Relaxed structures from a DFT study of Al on Y's site paired with one Y vacancy in Al3Y (P63/mmc)

They can include metastable forms and reference structures, such as a clean host or a free molecule. Learned potentials proposed many of the starting structures, and made any amorphous part.

A periodic cell (Al73Y22), relaxed in r2SCAN:
95
Lattice="6.2992 -10.9106 0 -6.2992 -10.9106 0 0 0 -13.7064" pbc="T T T"
Y 0.017 -7.283 -12.705
Al -4.919 -10.127 -12.575
Al -1.388 -10.127 -12.562
Al 1.313 -10.149 -12.557
Al 4.974 -10.146 -12.574
Al -3.14 -7.045 -12.557
Al 3.147 -6.974 -12.557
Al -1.769 -4.668 -12.557
Al 1.779 -4.645 -12.562
Al 0.011 -1.587 -12.574
Y -0.01 -18.187 -12.535
Al 1.764 -15.566 -12.543
Al -1.765 -15.546 -12.543
Y -3.152 -12.727 -12.53
Y 3.147 -12.718 -12.535
Al -0.018 -12.518 -12.543
Y 3.169 -9.103 -10.41
Al -0.014 -20.251 -10.266
Al -1.852 -17.188 -10.253
Al 1.865 -17.186 -10.275
Al 3.218 -14.842 -10.275
Al -4.937 -11.697 -10.256
Al 4.932 -11.685 -10.265
Al 1.36 -11.623 -10.253
Y -3.185 -9.119 -10.295
Y 0.006 -3.594 -10.295
Al -3.207 -14.826 -10.241
Y 0 -14.547 -10.178
Al -1.363 -11.63 -10.241
Al 0.013 -9.119 -10.226
Al -1.571 -6.366 -10.24
Al 1.605 -6.363 -10.226
Y 0.043 -18.158 -8.036
Al -1.884 -15.696 -7.973
Al 1.9 -15.644 -7.991
Y 3.148 -12.779 -8.034
Al 0.051 -12.34 -7.973
Al -4.997 -10.091 -7.977
Al -1.326 -9.937 -7.975
Al 0.063 -7.309 -7.974
Al -3 -7.134 -7.987
Al 1.645 -4.793 -7.975
Al -1.622 -4.745 -7.987
Al -0.059 -1.538 -7.978
Y -3.155 -12.726 -7.941
Al 4.748 -10.015 -7.945
Al 1.567 -9.916 -7.938
Al 3.074 -7.311 -7.938
Y 0 -14.547 -5.776
Al -0.148 -20.158 -5.721
Al -1.836 -17.355 -5.732
Al 1.852 -17.191 -5.73
Al -3.199 -14.906 -5.729
Al 3.216 -14.83 -5.73
Al -5.027 -11.645 -5.715
Al -1.29 -11.597 -5.729
Al 1.512 -11.552 -5.732
Al 4.785 -11.615 -5.721
Y -3.19 -9.126 -5.669
Al 0.104 -9.084 -5.73
Al 1.621 -6.46 -5.73
Al -1.589 -6.356 -5.741
Y 0.011 -3.587 -5.67
Al -1.792 -15.645 -3.469
Al 1.785 -15.578 -3.454
Y -3.154 -12.727 -3.514
Al 0.054 -12.446 -3.469
Al 1.542 -10.004 -3.493
Al 4.732 -10.005 -3.49
Al 3.137 -7.244 -3.493
Y 0.03 -18.161 -3.421
Y 3.144 -12.765 -3.422
Al -5.015 -10.092 -3.437
Al -1.307 -10.095 -3.447
Al -3.141 -7.03 -3.437
Al -1.781 -4.675 -3.437
Al 1.791 -4.731 -3.446
Al -0.067 -1.522 -3.438
Y -0.022 -7.261 -3.265
Al -0.017 -20.235 -1.155
Al -3.124 -14.753 -1.161
Y -0.003 -14.546 -1.182
Al -4.927 -11.703 -1.162
Al -1.385 -11.739 -1.161
Al 4.917 -11.689 -1.155
Al 0.007 -9.41 -1.156
Y -3.143 -9.091 -1.17
Al 1.855 -6.211 -1.156
Y 0.003 -3.644 -1.169
Al -1.756 -17.147 -1.149
Al 1.755 -17.144 -1.131
Al 3.126 -14.768 -1.131
Al 1.373 -11.726 -1.149
Al -1.843 -6.21 -1.132
Y 3.13 -9.081 -1.038

A periodic cell (Al73Y22), relaxed in r2SCAN:
95
Lattice="6.2992 -10.9106 0 -6.2992 -10.9106 0 0 0 -13.7064" pbc="T T T"
Y 0.003 -7.287 -12.676
Al 1.76 -15.575 -12.551
Al -1.781 -15.54 -12.552
Al -0.041 -12.527 -12.552
Al 1.279 -10.157 -12.557
Al 4.979 -10.16 -12.581
Al -4.918 -10.136 -12.582
Al -1.409 -10.132 -12.564
Al -3.149 -7.043 -12.558
Al 3.127 -6.957 -12.557
Al -1.784 -4.679 -12.558
Al 1.761 -4.642 -12.564
Al 0.009 -1.601 -12.582
Y -0.023 -18.188 -12.543
Y -3.162 -12.734 -12.531
Y 3.131 -12.725 -12.543
Y 3.158 -9.108 -10.45
Al -0.023 -20.249 -10.277
Al -1.859 -17.184 -10.267
Al 1.849 -17.187 -10.275
Al 3.2 -14.846 -10.275
Al -4.949 -11.702 -10.259
Al 4.916 -11.694 -10.277
Al 1.344 -11.637 -10.267
Y -3.194 -9.117 -10.291
Y -0.01 -3.603 -10.291
Al -3.22 -14.833 -10.245
Y -0.012 -14.552 -10.198
Al -1.372 -11.633 -10.244
Al -0.002 -9.123 -10.22
Al -1.599 -6.362 -10.223
Al 1.591 -6.365 -10.22
Y 0.023 -18.154 -8.044
Al -1.877 -15.683 -7.983
Al 1.861 -15.634 -7.998
Y 3.125 -12.782 -8.044
Al 0.035 -12.371 -7.983
Al -5.017 -10.089 -7.984
Al 4.724 -10.013 -7.973
Al -1.327 -9.924 -7.981
Al 1.516 -9.908 -7.984
Al 3.029 -7.286 -7.984
Al -3.019 -7.121 -7.992
Al -1.652 -4.754 -7.992
Al 1.621 -4.816 -7.981
Al -0.08 -1.539 -7.984
Y -3.164 -12.732 -7.937
Y -0.012 -14.552 -5.773
Al 0.062 -9.057 -5.775
Al 1.565 -6.453 -5.775
Al -1.616 -6.352 -5.768
Al -0.164 -20.147 -5.726
Al -1.84 -17.341 -5.739
Al 1.83 -17.188 -5.736
Al -3.217 -14.938 -5.74
Al 3.191 -14.83 -5.736
Al -5.064 -11.636 -5.723
Al -1.28 -11.583 -5.74
Al 1.49 -11.574 -5.739
Al 4.757 -11.624 -5.726
Y -3.208 -9.12 -5.678
Al 3.071 -9.058 -5.738
Y -0.015 -3.59 -5.678
Al -1.803 -15.649 -3.472
Al 1.771 -15.581 -3.457
Y -3.164 -12.732 -3.535
Al 0.043 -12.452 -3.472
Al -1.312 -10.091 -3.46
Al 1.529 -10.005 -3.487
Al 4.707 -10.003 -3.473
Al 3.12 -7.25 -3.487
Al 1.773 -4.746 -3.46
Y 0.018 -18.161 -3.419
Y 3.128 -12.774 -3.419
Al -5.029 -10.094 -3.438
Al -3.153 -7.028 -3.448
Al -1.8 -4.684 -3.448
Al -0.083 -1.526 -3.438
Y -0.036 -7.264 -3.303
Al -0.024 -20.235 -1.156
Al -1.778 -17.151 -1.151
Al -3.147 -14.76 -1.17
Y -0.013 -14.551 -1.184
Al -4.928 -11.713 -1.17
Al -1.399 -11.733 -1.17
Al 1.356 -11.723 -1.151
Al 4.904 -11.7 -1.156
Al -0.013 -9.394 -1.156
Y -3.155 -9.091 -1.178
Al 1.82 -6.22 -1.156
Y -0.013 -3.65 -1.178
Al 1.752 -17.152 -1.139
Al 3.122 -14.78 -1.139
Al -1.842 -6.222 -1.14
Y 3.118 -9.085 -1.007

A periodic cell (Al73Y22), relaxed in r2SCAN:
95
Lattice="6.2992 -10.9106 0 -6.2992 -10.9106 0 0 0 -13.7064" pbc="T T T"
Y -0.021 -18.181 -12.565
Al -1.811 -15.586 -12.562
Al 1.769 -15.586 -12.562
Y -3.163 -12.739 -12.565
Y 3.121 -12.739 -12.565
Al -0.021 -12.486 -12.562
Al -4.962 -10.132 -12.563
Al -1.365 -10.109 -12.574
Al 1.323 -10.109 -12.574
Al 4.92 -10.132 -12.564
Y -0.021 -7.279 -12.596
Al -3.143 -7.028 -12.574
Al 3.102 -7.028 -12.574
Al -1.799 -4.7 -12.574
Al 1.758 -4.7 -12.574
Al -0.021 -1.574 -12.563
Al -0.021 -20.237 -10.279
Al -1.856 -17.191 -10.264
Al 1.815 -17.191 -10.264
Al -3.223 -14.823 -10.264
Al 3.181 -14.823 -10.264
Al -4.943 -11.711 -10.279
Al 4.902 -11.711 -10.279
Al -1.388 -11.645 -10.264
Al 1.346 -11.645 -10.264
Y -3.188 -9.108 -10.317
Y 3.147 -9.108 -10.317
Y -0.021 -3.622 -10.317
Y -0.021 -14.553 -10.227
Al -0.021 -9.132 -10.216
Al -1.626 -6.352 -10.216
Al 1.584 -6.352 -10.216
Y -0.021 -18.184 -7.978
Al -1.892 -15.633 -7.982
Al 1.85 -15.633 -7.982
Y -3.166 -12.737 -7.978
Y 3.124 -12.737 -7.978
Al -0.021 -12.392 -7.982
Al -4.956 -10.128 -8.002
Al 4.914 -10.128 -8.002
Al -1.392 -9.986 -7.978
Al 1.35 -9.986 -7.978
Al -0.021 -7.279 -7.97
Al -3.05 -7.113 -7.978
Al 3.008 -7.113 -7.978
Al -1.679 -4.739 -7.978
Al 1.638 -4.739 -7.978
Al -0.021 -1.581 -8.002
Al -0.021 -20.247 -5.709
Al -1.89 -17.208 -5.707
Al 1.848 -17.208 -5.707
Al -3.254 -14.844 -5.707
Al 3.213 -14.844 -5.707
Y -0.021 -14.553 -5.721
Al -4.952 -11.706 -5.709
Al 4.91 -11.706 -5.709
Al -1.386 -11.607 -5.707
Al 1.344 -11.607 -5.707
Y -3.226 -9.13 -5.706
Y 3.185 -9.13 -5.706
Al -0.021 -9.013 -5.672
Al -1.522 -6.412 -5.672
Al 1.481 -6.412 -5.672
Y -0.021 -3.577 -5.706
Y -0.021 -18.18 -3.442
Al -1.867 -15.619 -3.441
Al 1.825 -15.619 -3.441
Y -3.162 -12.739 -3.442
Y 3.12 -12.739 -3.442
Al -0.021 -12.421 -3.441
Al -4.955 -10.128 -3.421
Al 4.914 -10.128 -3.421
Al -1.389 -9.994 -3.436
Al 1.347 -9.994 -3.435
Al -3.056 -7.107 -3.436
Al 3.014 -7.106 -3.435
Al -1.688 -4.737 -3.435
Al 1.646 -4.737 -3.435
Al -0.021 -1.581 -3.421
Al -1.845 -17.181 -1.159
Al 1.803 -17.181 -1.158
Al -3.208 -14.818 -1.158
Al 3.167 -14.818 -1.158
Y -0.021 -14.553 -1.184
Al -1.385 -11.659 -1.158
Al 1.343 -11.66 -1.158
Al -0.021 -9.148 -1.24
Al -1.639 -6.345 -1.24
Al 1.597 -6.345 -1.24
Al -0.021 -20.239 -1.144
Al -4.945 -11.71 -1.144
Al 4.904 -11.71 -1.144
Y -3.19 -9.108 -1.113
Y 3.148 -9.109 -1.113
Y -0.021 -3.62 -1.113

A periodic cell (Al73Y22), relaxed in r2SCAN:
95
Lattice="6.2992 -10.9106 0 -6.2992 -10.9106 0 0 0 -13.7064" pbc="T T T"
Y -0.044 -7.278 -12.739
Y 0.027 -18.146 -12.576
Al 1.776 -15.55 -12.563
Y 3.164 -12.727 -12.583
Al -4.985 -10.065 -12.557
Al -3.143 -7.014 -12.568
Al 1.771 -4.703 -12.567
Al -1.782 -4.636 -12.583
Al -0.046 -1.497 -12.572
Al -1.814 -15.631 -12.535
Y -3.155 -12.714 -12.537
Al 0.049 -12.487 -12.538
Al -1.292 -10.11 -12.533
Al 1.521 -10.027 -12.46
Al 4.765 -9.994 -12.475
Al 3.11 -7.216 -12.448
Al -0.129 -20.146 -10.261
Al -1.801 -17.238 -10.304
Al 1.868 -17.156 -10.287
Al -3.219 -14.855 -10.259
Al 3.209 -14.791 -10.274
Al 1.491 -11.656 -10.271
Al -4.984 -11.639 -10.28
Al -1.3 -11.644 -10.254
Al 4.816 -11.613 -10.268
Y -3.139 -9.097 -10.305
Al -1.608 -6.286 -10.285
Al 1.474 -6.274 -10.328
Y -0.013 -3.531 -10.347
Y -0.02 -14.586 -10.236
Al 0.17 -9.074 -10.179
Y 2.829 -7.787 -8.187
Y 0.136 -18.134 -8.006
Al -1.948 -15.828 -8.002
Al 1.89 -15.6 -8
Y -3.178 -12.78 -8.014
Al -0.018 -12.527 -7.997
Al 1.339 -10.274 -7.957
Al -4.935 -10.088 -7.992
Al -1.372 -10.079 -7.982
Al 4.901 -10.075 -7.974
Al -0.216 -7.294 -7.991
Al -3.032 -7.06 -8.005
Al 1.595 -4.819 -8.005
Al -1.61 -4.682 -8
Al -0.02 -1.553 -8.009
Y 3.174 -12.78 -7.941
Al -1.893 -17.43 -5.769
Y -0.049 -14.635 -5.767
Al 3.105 -9.726 -5.818
Al 0.135 -9.095 -5.77
Al -0.038 -20.15 -5.72
Al 1.872 -17.171 -5.712
Al -3.221 -14.912 -5.744
Al 3.21 -14.822 -5.712
Al 1.302 -11.794 -5.692
Al -4.896 -11.657 -5.704
Al -1.399 -11.686 -5.72
Al 5.001 -11.691 -5.711
Y -3.128 -9.086 -5.691
Al 1.523 -6.429 -5.744
Al -1.603 -6.294 -5.709
Y 0.007 -3.561 -5.657
Al -1.832 -15.695 -3.485
Y 3.169 -12.707 -3.456
Al 1.476 -10.04 -3.51
Al 4.806 -9.983 -3.502
Al 3.101 -7.272 -3.529
Al 1.769 -4.761 -3.456
Y 0.028 -18.155 -3.426
Al 1.772 -15.557 -3.439
Y -3.165 -12.768 -3.43
Al 0.011 -12.513 -3.439
Al -4.952 -10.07 -3.427
Al -1.319 -10.125 -3.449
Al -3.143 -7.024 -3.419
Al -1.777 -4.644 -3.418
Al -0.014 -1.509 -3.416
Y -0.049 -7.289 -3.252
Al 3.117 -14.745 -1.156
Y 0.008 -3.614 -1.152
Al -0.026 -20.206 -1.137
Al -1.789 -17.189 -1.148
Al 1.757 -17.13 -1.148
Al -3.138 -14.811 -1.141
Y -0.033 -14.566 -1.148
Al -4.936 -11.658 -1.136
Al -1.36 -11.734 -1.135
Al 1.393 -11.722 -1.146
Al 4.913 -11.635 -1.146
Al 0.028 -9.429 -1.132
Y -3.119 -9.085 -1.127
Y 3.122 -9.089 -1.125
Al 1.851 -6.251 -1.145
Al -1.853 -6.186 -1.147

A periodic cell (Al73Y22), relaxed in r2SCAN:
95
Lattice="6.2992 -10.9106 0 -6.2992 -10.9106 0 0 0 -13.7064" pbc="T T T"
Y 0.024 -18.152 -12.556
Al -1.801 -15.565 -12.568
Al 1.829 -15.546 -12.573
Y -3.141 -12.753 -12.562
Y 3.149 -12.685 -12.583
Al -0.025 -12.487 -12.574
Al -4.871 -10.115 -12.553
Al -1.39 -10.096 -12.563
Al 1.278 -10.133 -12.577
Al 5.027 -10.139 -12.562
Y 0.026 -7.283 -12.584
Al -3.076 -7.004 -12.563
Al 3.118 -6.965 -12.565
Al -1.729 -4.657 -12.572
Al 1.765 -4.675 -12.562
Al 0.043 -1.574 -12.561
Y 3.169 -9.129 -10.458
Al 0.025 -20.213 -10.291
Al -1.85 -17.202 -10.252
Al 1.858 -17.119 -10.293
Al 3.213 -14.765 -10.283
Y -0.018 -14.567 -10.279
Al -4.901 -11.686 -10.27
Al -1.385 -11.689 -10.27
Al 4.946 -11.676 -10.291
Al 1.349 -11.647 -10.261
Y -3.132 -9.051 -10.253
Y 0.02 -3.584 -10.283
Al -3.22 -14.877 -10.224
Al 0.025 -9.184 -10.199
Al 1.607 -6.393 -10.179
Al -1.591 -6.272 -10.207
Y 0.07 -18.127 -8.052
Al -1.848 -15.688 -7.964
Al 1.81 -15.51 -8.005
Y 3.154 -12.694 -8.019
Al 0.038 -12.496 -7.989
Al -1.408 -10.214 -8.018
Al -4.983 -10.073 -7.998
Al 4.808 -9.977 -7.999
Al 3.125 -7.338 -7.964
Al -3.169 -6.957 -7.998
Al -1.674 -4.639 -7.99
Al -0.049 -1.495 -7.997
Y -3.193 -12.803 -7.942
Al 1.516 -9.874 -7.941
Al -0.522 -7.62 -7.888
Al 1.607 -4.887 -7.939
Al -0.108 -9.423 -5.755
Y -3.195 -9.083 -5.769
Al -0.09 -20.088 -5.709
Al -1.814 -17.38 -5.705
Al 1.824 -17.146 -5.701
Al -3.277 -15.044 -5.708
Al 3.189 -14.758 -5.717
Y -0.022 -14.585 -5.696
Al -1.382 -11.723 -5.713
Al 1.418 -11.672 -5.728
Al -4.997 -11.605 -5.709
Al 4.858 -11.597 -5.704
Al 3.245 -9.276 -5.717
Al -1.719 -6.233 -5.737
Y -0.016 -3.48 -5.703
Y 1.294 -6.886 -5.518
Al -1.797 -15.657 -3.451
Y -3.164 -12.753 -3.473
Al 0.024 -12.389 -3.456
Al 1.514 -9.83 -3.53
Y 0.107 -18.128 -3.363
Al 1.869 -15.577 -3.429
Y 3.149 -12.708 -3.404
Al -4.956 -10.058 -3.435
Al -1.381 -9.979 -3.439
Al 4.818 -9.976 -3.425
Al 3.287 -7.301 -3.381
Al -3.007 -7.077 -3.442
Al -1.625 -4.716 -3.448
Al 1.728 -4.71 -3.405
Al -0.034 -1.491 -3.423
Al 1.652 -6.357 -1.262
Al -3.173 -14.829 -1.174
Al 3.234 -14.792 -1.153
Y 0.024 -14.531 -1.172
Al -1.381 -11.642 -1.172
Al 1.348 -11.615 -1.177
Al 0.013 -9.139 -1.248
Al -1.581 -6.312 -1.234
Al 0.035 -20.213 -1.127
Al -1.8 -17.171 -1.142
Al 1.884 -17.141 -1.137
Al -4.897 -11.678 -1.147
Al 4.955 -11.67 -1.141
Y -3.146 -9.065 -1.127
Y 0.028 -3.58 -1.134
Y 3.177 -9.119 -0.97

A periodic cell (Al73Y22), relaxed in r2SCAN:
95
Lattice="6.2992 -10.9106 0 -6.2992 -10.9106 0 0 0 -13.7064" pbc="T T T"
Y -0.002 -18.172 -12.571
Al -1.844 -15.621 -12.607
Al 1.82 -15.573 -12.58
Y -3.155 -12.793 -12.563
Y 3.166 -12.713 -12.56
Al -0.037 -12.519 -12.567
Al 1.299 -10.155 -12.55
Al -4.876 -10.131 -12.551
Al -1.393 -10.128 -12.555
Al 5.002 -10.146 -12.554
Al -3.081 -7.044 -12.557
Al 3.084 -7.011 -12.592
Al -1.724 -4.678 -12.575
Al 1.738 -4.712 -12.585
Al 0.044 -1.581 -12.565
Y 0.009 -7.314 -12.549
Y 3.167 -9.104 -10.381
Al 0.016 -20.255 -10.288
Al -1.892 -17.183 -10.27
Al 1.856 -17.137 -10.316
Al -3.21 -14.829 -10.263
Al 3.198 -14.787 -10.293
Y -0.028 -14.577 -10.283
Al -4.888 -11.704 -10.257
Al -1.388 -11.711 -10.252
Al 1.367 -11.675 -10.258
Al 4.951 -11.678 -10.275
Y 0.007 -3.585 -10.292
Al 0.038 -9.226 -10.194
Y -3.126 -9.079 -10.229
Al -1.61 -6.277 -10.225
Al 1.596 -6.383 -10.13
Y 0.061 -18.157 -8.128
Al -1.823 -15.652 -7.991
Al 1.807 -15.532 -8.019
Y 3.17 -12.739 -8.029
Al 0.078 -12.453 -7.979
Al -1.315 -10.166 -7.967
Al -4.994 -10.075 -7.981
Al -0.532 -7.594 -7.987
Al -3.184 -6.981 -7.988
Al -1.704 -4.655 -8.011
Al 1.683 -4.705 -8.024
Al -0.045 -1.492 -7.993
Y -3.156 -12.756 -7.899
Al 1.568 -9.964 -7.942
Al 4.76 -9.986 -7.944
Al 3.079 -7.233 -7.776
Al 1.003 -6.384 -6.056
Al -1.442 -17.191 -5.792
Al -0.167 -20.087 -5.702
Al 1.748 -17.155 -5.723
Al -3.27 -15.102 -5.696
Al 3.183 -14.789 -5.72
Y 0.018 -14.496 -5.699
Al -5.024 -11.601 -5.713
Al -1.282 -11.631 -5.685
Al 1.522 -11.576 -5.713
Al 4.776 -11.562 -5.711
Y -3.16 -9.088 -5.743
Al 0.138 -9.122 -5.684
Al -1.71 -6.266 -5.745
Y -0.042 -3.487 -5.738
Y 2.862 -7.732 -4.193
Al -1.922 -15.816 -3.49
Y -3.177 -12.79 -3.521
Al -0.243 -7.388 -3.549
Al 1.585 -4.877 -3.508
Al 1.856 -15.588 -3.429
Y 3.158 -12.766 -3.38
Al 0.014 -12.464 -3.423
Al 1.367 -10.158 -3.356
Al -4.953 -10.084 -3.435
Al -1.38 -10.082 -3.428
Al 4.869 -10.044 -3.407
Al -3.074 -7.051 -3.449
Al -1.662 -4.681 -3.444
Al -0.048 -1.51 -3.446
Y 0.113 -18.161 -3.347
Al 1.567 -6.48 -1.348
Al -1.914 -17.289 -1.241
Al -3.239 -14.886 -1.196
Y -0.046 -14.615 -1.197
Al -4.879 -11.711 -1.155
Al -1.428 -11.717 -1.159
Al 0.001 -9.182 -1.193
Al -1.566 -6.329 -1.212
Y 0.018 -3.592 -1.157
Al 0.026 -20.25 -1.122
Al 1.884 -17.167 -1.13
Al 3.223 -14.81 -1.146
Al 1.331 -11.727 -1.117
Al 4.966 -11.702 -1.135
Y -3.145 -9.094 -1.136
Y 3.149 -9.198 -0.998

A periodic cell (Al73Y22), relaxed in r2SCAN:
95
Lattice="6.2992 -10.9106 0 -6.2992 -10.9106 0 0 0 -13.7064" pbc="T T T"
Y -0.017 -18.198 -12.583
Al 1.778 -15.596 -12.563
Al -1.772 -15.52 -12.569
Y -3.099 -12.688 -12.585
Y 3.136 -12.73 -12.56
Al 4.981 -10.154 -12.581
Al -4.914 -10.144 -12.57
Al -1.341 -10.057 -12.552
Al 1.325 -10.07 -12.573
Y 0.025 -7.25 -12.604
Al -3.131 -7.051 -12.583
Al 3.138 -6.947 -12.596
Al -1.768 -4.714 -12.576
Al 1.782 -4.642 -12.57
Al 0.03 -1.602 -12.56
Al 0.015 -12.412 -12.539
Y 3.231 -9.035 -10.453
Al 0.001 -20.244 -10.278
Al 1.805 -17.202 -10.279
Al -1.774 -17.123 -10.292
Al 3.186 -14.868 -10.297
Al -3.167 -14.743 -10.275
Al -4.907 -11.727 -10.279
Al 4.935 -11.698 -10.295
Al -1.345 -11.58 -10.252
Y -3.197 -9.112 -10.302
Y -0.004 -3.648 -10.282
Y 0.023 -14.47 -10.239
Al 1.4 -11.518 -10.204
Al -1.651 -6.374 -10.239
Al 1.667 -6.342 -10.216
Al 0.041 -9.036 -10.139
Y 3.18 -12.835 -8.069
Y 0.029 -18.173 -7.977
Al -1.797 -15.58 -8.003
Al 1.813 -15.627 -7.992
Al 0.104 -12.284 -7.96
Al -4.992 -10.114 -8.005
Al 4.764 -10.054 -7.966
Al -1.367 -9.862 -7.966
Al -3.085 -7.126 -7.982
Al 3.204 -7.068 -7.993
Al -1.77 -4.722 -7.987
Al 1.76 -4.693 -7.993
Al -0.056 -1.547 -7.997
Y -3.124 -12.681 -7.94
Al -0.053 -6.946 -7.92
Y 1.65 -9.55 -7.439
Al -1.151 -11.428 -5.754
Y -0.027 -3.609 -5.752
Al 0.017 -20.295 -5.707
Al 1.826 -17.169 -5.694
Al -1.767 -17.059 -5.699
Al -3.235 -14.829 -5.712
Al 3.164 -14.776 -5.681
Y -0.017 -14.545 -5.7
Al -5.009 -11.734 -5.705
Al 4.752 -11.672 -5.711
Y -3.285 -9.123 -5.679
Al 1.623 -6.481 -5.728
Al -1.692 -6.299 -5.66
Al 1.588 -11.911 -5.649
Al 3.768 -8.68 -5.549
Al -0.31 -8.608 -5.465
Al 1.6 -9.866 -3.776
Y -0.031 -18.2 -3.453
Y -3.103 -12.693 -3.497
Al 0.08 -12.36 -3.455
Al 1.661 -4.758 -3.474
Al -1.829 -15.575 -3.418
Al 1.804 -15.607 -3.406
Al -4.974 -10.152 -3.412
Al 4.829 -10.134 -3.429
Al -1.346 -9.979 -3.422
Al -3.088 -7.094 -3.408
Al 3.067 -7.116 -3.423
Al -1.696 -4.733 -3.428
Al -0.033 -1.593 -3.439
Y 3.176 -12.809 -3.309
Al 0.055 -9.13 -1.29
Al 0 -20.254 -1.156
Al -1.809 -17.144 -1.169
Al -3.185 -14.773 -1.175
Y 0.01 -14.483 -1.169
Al -4.906 -11.73 -1.157
Al -1.328 -11.606 -1.176
Al 1.369 -11.588 -1.164
Al -1.623 -6.362 -1.238
Al 1.635 -6.314 -1.243
Al 1.797 -17.191 -1.149
Al 3.186 -14.862 -1.127
Al 4.953 -11.718 -1.123
Y -3.169 -9.116 -1.133
Y 3.185 -9.079 -1.069
Y -0.009 -3.632 -1.13

A periodic cell (Al73Y22), relaxed in r2SCAN:
95
Lattice="6.2992 -10.9106 0 -6.2992 -10.9106 0 0 0 -13.7064" pbc="T T T"
Y -0.019 -18.201 -12.592
Al 1.768 -15.596 -12.575
Al -1.762 -15.538 -12.573
Y -3.111 -12.694 -12.616
Y 3.125 -12.733 -12.558
Al 0.002 -12.416 -12.55
Al -4.937 -10.141 -12.589
Al -1.342 -10.063 -12.561
Al -3.137 -7.046 -12.61
Al 3.146 -6.974 -12.566
Al -1.774 -4.716 -12.558
Al 1.777 -4.652 -12.559
Al 4.957 -10.15 -12.546
Al 1.306 -10.071 -12.528
Y 0.021 -7.263 -12.499
Al 0.01 -1.601 -12.55
Y -3.223 -9.091 -10.368
Y 3.18 -9.061 -10.36
Al -0.009 -20.242 -10.271
Al -1.76 -17.152 -10.26
Al 1.762 -17.189 -10.277
Al 3.137 -14.842 -10.288
Al -3.119 -14.741 -10.297
Al -4.912 -11.722 -10.292
Al 4.916 -11.697 -10.276
Al -1.386 -11.593 -10.27
Y 0.019 -14.455 -10.224
Al 1.343 -11.554 -10.235
Al -1.756 -6.344 -10.239
Al 1.778 -6.282 -10.245
Y -0.013 -3.682 -10.234
Al 0.011 -9.029 -9.908
Al 0.043 -6.545 -8.112
Y 0.005 -18.198 -7.957
Al -1.758 -15.618 -7.973
Al 1.765 -15.638 -7.984
Y 3.153 -12.799 -8.048
Al -4.929 -10.114 -8.01
Al 4.811 -10.078 -7.969
Al -1.644 -10.049 -8.043
Al -3.087 -7.151 -7.989
Al -1.867 -4.681 -7.977
Al 1.871 -4.587 -8.003
Al -0.029 -1.534 -7.999
Y -3.126 -12.738 -7.947
Al 0.123 -12.172 -7.924
Al 3.078 -7.163 -7.914
Y 0.698 -8.999 -6.525
Al -1.496 -6.45 -5.759
Y -0.013 -3.573 -5.781
Al -0.006 -20.283 -5.72
Al 1.883 -17.209 -5.704
Al -1.803 -17.127 -5.683
Al -3.193 -14.797 -5.672
Al 3.206 -14.817 -5.684
Y 0.014 -14.54 -5.666
Al 1.603 -11.755 -5.652
Al -4.994 -11.716 -5.705
Al 4.784 -11.691 -5.707
Al -1.226 -11.495 -5.731
Y -3.249 -9.146 -5.673
Al 3.648 -8.849 -5.718
Al 1.628 -6.232 -5.726
Al -1.178 -9.903 -3.557
Al 1.715 -9.922 -3.622
Al 0.141 -7.406 -3.641
Y -3.095 -12.668 -3.459
Al 0.111 -12.351 -3.451
Al 3.043 -7.221 -3.471
Al -1.606 -4.788 -3.462
Y -0.01 -18.191 -3.442
Al -1.842 -15.599 -3.411
Al 1.872 -15.65 -3.417
Al -5.014 -10.138 -3.425
Al 4.779 -10.104 -3.442
Al -3.006 -7.122 -3.447
Al 1.648 -4.706 -3.436
Al -0.043 -1.584 -3.436
Y 3.191 -12.841 -3.341
Al 0.06 -9.089 -1.251
Al 1.544 -6.376 -1.258
Al -0.017 -20.252 -1.152
Al -1.849 -17.174 -1.176
Al 1.839 -17.212 -1.166
Al -3.203 -14.801 -1.178
Y 0.025 -14.497 -1.188
Al -4.937 -11.716 -1.16
Al -1.289 -11.566 -1.204
Al 1.397 -11.575 -1.183
Y -3.159 -9.133 -1.172
Al -1.525 -6.409 -1.246
Al 3.219 -14.883 -1.136
Al 4.931 -11.713 -1.12
Y -0.013 -3.612 -1.097
Y 3.188 -9.084 -1.015
